Relaxed surfaces of La7Te8 (P4332)

Miller indices refer to the conventional cell with roughly a = 12.9 Å. A slab's termination, or an adsorbate's site, needn't be the most stable one. Unless it was free, the lattice is the bulk crystal's, which may come from another functional.

A (100) slab (28 La and 32 Te atoms), relaxed in r2SCAN+rVV10:
60
Lattice="12.8747 0 0 0 12.8747 0 0 0 25.4483" pbc="T T F"
Te 8.048 8.039 7.543
Te 8.04 1.587 7.721
Te 4.826 4.82 7.682
Te 11.268 4.828 7.702
Te 1.622 1.608 7.799
Te 1.612 8.032 7.794
Te 4.845 11.257 7.824
Te 11.248 11.251 7.782
La 4.819 1.599 8.127
La 11.279 1.599 8.096
La 1.614 4.817 8.104
La 8.042 4.822 8.086
La 4.832 8.045 8.074
La 11.267 8.047 8.055
La 8.046 11.241 8.105
La 4.832 4.838 11.031
La 1.589 1.607 11.092
La 8.058 1.635 11.076
La 11.269 4.818 11.072
La 1.619 8.061 11.089
Te 11.184 8.051 11.14
Te 1.618 11.267 11.052
La 4.816 11.267 11.108
La 11.288 11.282 11.062
Te 11.258 1.612 11.194
Te 1.611 4.838 11.199
Te 8.052 4.946 11.155
Te 4.927 8.057 11.159
Te 8.05 11.195 11.185
Te 4.828 1.615 11.286
Te 8.046 8.053 14.162
Te 11.264 11.276 14.249
Te 1.691 1.614 14.308
Te 7.947 1.62 14.289
Te 4.825 4.758 14.263
La 8.059 4.829 14.34
Te 1.617 8.05 14.255
Te 4.822 11.384 14.293
La 11.256 1.624 14.359
La 1.587 4.845 14.386
Te 11.257 4.83 14.396
La 11.286 8.044 14.356
La 4.816 8.072 14.372
La 1.605 11.255 14.376
La 8.042 11.275 14.418
La 4.829 4.804 17.344
La 8.056 8.037 17.322
La 11.261 11.254 17.345
La 1.608 1.61 17.393
La 8.043 1.607 17.375
La 1.596 8.037 17.352
La 4.833 11.26 17.363
Te 8.03 4.82 17.625
Te 11.252 8.045 17.649
Te 11.262 1.595 17.654
Te 1.626 4.813 17.667
Te 4.835 8.024 17.728
Te 1.607 11.266 17.746
Te 8.049 11.257 17.766
Te 4.827 1.602 17.905
